Relaxed point defects in Cd2GeAs4 (Pnma)

Each is one defect in a periodic cell, named by the atoms that it adds and removes. Nearby atoms may have rearranged, and its site needn't be the most stable one. Unless it was free, the lattice is the bulk crystal's, which may come from another functional.

One interstitial H atom (As32Cd16Ge8H, charge +1), loosely relaxed in HSE06:
57
Lattice="7.2921 -7.4665 0 -7.2921 -7.4665 0 0 0 -12.738" pbc="T T T"
As -0.664 -9.383 -12.198
As -0.663 -1.91 -12.203
Ge -3.042 -9.373 -11.683
Ge 4.249 -9.359 -11.709
As -2.831 -5.605 -11.73
As 4.461 -5.619 -11.719
Cd 0.734 -7.319 -11.254
Cd 0.712 -11.427 -11.102
Cd -6.638 -7.303 -11.121
Cd 0.693 -3.958 -11.099
As -4.003 -7.395 -10.579
As 3.332 -11.292 -10.512
As 3.323 -7.418 -10.532
As 3.322 -3.839 -10.502
As -0.252 -11.338 -8.588
As 6.964 -7.468 -8.609
As 0.076 -7.434 -8.605
As -0.282 -3.902 -8.58
H -1.422 -7.426 -8.276
Cd -2.909 -11.357 -8.03
Cd 4.327 -7.335 -8.029
Cd -3.818 -7.031 -7.962
Cd -2.915 -3.932 -8.015
As 0.776 -13.168 -7.353
Ge 0.565 -1.942 -7.396
Ge 0.688 -9.46 -7.332
As 0.903 -5.574 -7.264
As -4.367 -9.392 -6.856
As 3.036 -9.387 -6.808
As 4.349 -5.612 -5.884
As -2.95 -5.647 -5.811
As -0.798 -9.383 -5.386
As -0.842 -1.925 -5.383
Ge -0.591 -13.129 -5.298
Ge -0.581 -5.684 -5.308
Cd 2.983 -11.081 -4.664
Cd 3.002 -7.644 -4.676
Cd 2.956 -3.619 -4.662
Cd -4.309 -7.717 -4.646
As 0.325 -11.168 -4.162
As -6.982 -7.626 -4.151
As 0.292 -3.703 -4.162
As 0.337 -7.622 -4.139
As -3.289 -11.129 -2.189
As -3.287 -7.565 -2.171
As 4.014 -7.56 -2.188
As -3.301 -3.672 -2.191
Cd -0.655 -11.032 -1.661
Cd -0.674 -3.538 -1.66
Cd -0.653 -7.682 -1.637
Cd 6.646 -7.684 -1.64
As -4.425 -9.35 -0.968
As 2.863 -9.344 -0.988
Ge -4.216 -5.614 -1.013
Ge 3.096 -5.614 -1.017
As 0.705 -5.588 -0.575
As 0.689 -13.078 -0.54

One interstitial H atom (As32Cd16Ge8H, atomic moments summing to 0.5 μB), loosely relaxed in HSE06:
57
Lattice="7.2921 -7.4665 0 -7.2921 -7.4665 0 0 0 -12.738" pbc="T T T"
As -0.655 -9.385 -12.186
As -0.661 -1.909 -12.184
Ge -3.03 -9.377 -11.67
Ge 4.253 -9.363 -11.691
As -2.835 -5.607 -11.743
As 4.452 -5.627 -11.732
Cd 0.725 -7.304 -11.231
Cd 0.72 -11.44 -11.098
Cd -6.625 -7.295 -11.112
Cd 0.695 -3.966 -11.09
As -3.991 -7.393 -10.573
As 3.335 -11.306 -10.507
As 3.319 -7.414 -10.528
As 3.325 -3.852 -10.505
As -0.279 -11.322 -8.607
As 6.945 -7.489 -8.619
As 0.02 -7.442 -8.596
As -0.289 -3.894 -8.582
H -1.452 -7.36 -8.265
Cd -2.919 -11.356 -8.022
Cd 4.322 -7.338 -8.019
Cd -2.909 -3.926 -8.003
Cd -3.868 -6.992 -7.949
As 0.77 -13.17 -7.385
Ge 0.549 -1.944 -7.393
Ge 0.655 -9.46 -7.336
As 0.922 -5.581 -7.288
As -4.377 -9.384 -6.874
As 3.012 -9.39 -6.83
As 4.351 -5.615 -5.878
As -2.926 -5.647 -5.804
As -0.808 -9.383 -5.368
As -0.843 -1.932 -5.365
Ge -0.572 -13.132 -5.3
Ge -0.54 -5.682 -5.301
Cd 2.98 -11.088 -4.681
Cd -4.314 -7.706 -4.662
Cd 2.997 -7.651 -4.689
Cd 2.958 -3.61 -4.678
As 0.336 -11.164 -4.155
As -6.969 -7.633 -4.143
As 0.356 -7.634 -4.123
As 0.319 -3.694 -4.141
As -3.282 -11.129 -2.194
As -3.281 -7.573 -2.179
As 4.021 -7.569 -2.194
As -3.296 -3.67 -2.196
Cd -0.644 -11.016 -1.664
Cd -0.667 -3.522 -1.656
Cd -0.648 -7.7 -1.639
Cd 6.655 -7.705 -1.642
As -4.407 -9.354 -0.96
As 2.88 -9.346 -0.981
Ge -4.214 -5.619 -1.029
Ge 3.095 -5.618 -1.033
As 0.691 -13.084 -0.555
As 0.704 -5.594 -0.582

One interstitial H atom (As32Cd16Ge8H, charge -1), relaxed in HSE06:
57
Lattice="7.2921 -7.4665 0 -7.2921 -7.4665 0 0 0 -12.738" pbc="T T T"
As -0.697 -9.298 -12.215
As -0.702 -1.882 -12.192
As 4.617 -5.541 -11.782
Ge 4.197 -9.4 -11.705
Ge -3.072 -9.346 -11.723
As -2.862 -5.671 -11.744
Cd 0.602 -11.387 -11.103
Cd -6.65 -7.271 -11.107
Cd 0.552 -7.171 -11.122
Cd 0.737 -3.905 -11.093
As 3.267 -11.351 -10.568
As 3.384 -3.856 -10.594
As -4.009 -7.425 -10.543
As 3.034 -7.785 -10.312
H 2.359 -9.068 -9.674
As -0.296 -11.27 -8.567
As -0.298 -7.38 -8.56
As 6.961 -7.358 -8.6
As -0.328 -3.821 -8.606
Cd -2.972 -11.341 -8.078
Cd -2.962 -7.306 -8.055
Cd -3.003 -3.873 -8.074
Cd 4.319 -7.308 -8.024
Ge 0.635 -9.332 -7.389
Ge 0.559 -1.859 -7.437
As 0.797 -13.067 -7.335
As 0.792 -5.581 -7.335
As -4.37 -9.324 -6.91
As 2.98 -9.35 -6.766
As -2.992 -5.598 -5.903
As 4.306 -5.585 -5.898
As -0.821 -9.338 -5.399
As -0.843 -1.859 -5.414
Ge -0.63 -13.062 -5.328
Ge -0.637 -5.592 -5.336
Cd 2.914 -11.067 -4.667
Cd -4.331 -7.648 -4.726
Cd 2.951 -7.596 -4.665
Cd 2.95 -3.516 -4.746
As -7.003 -7.556 -4.173
As 0.283 -7.541 -4.166
As 0.282 -3.636 -4.182
As 0.257 -11.125 -4.121
As -3.352 -11.115 -2.276
As -3.3 -7.549 -2.234
As 3.995 -7.544 -2.197
As -3.296 -3.679 -2.208
Cd -0.769 -11.051 -1.586
Cd 6.618 -7.67 -1.648
Cd -0.658 -7.63 -1.645
Cd -0.656 -3.539 -1.649
As -4.439 -9.328 -1.025
As 2.856 -9.349 -1.014
Ge -4.229 -5.623 -1.036
Ge 3.167 -5.589 -0.954
As 0.74 -5.569 -0.556
As 0.674 -13.077 -0.54
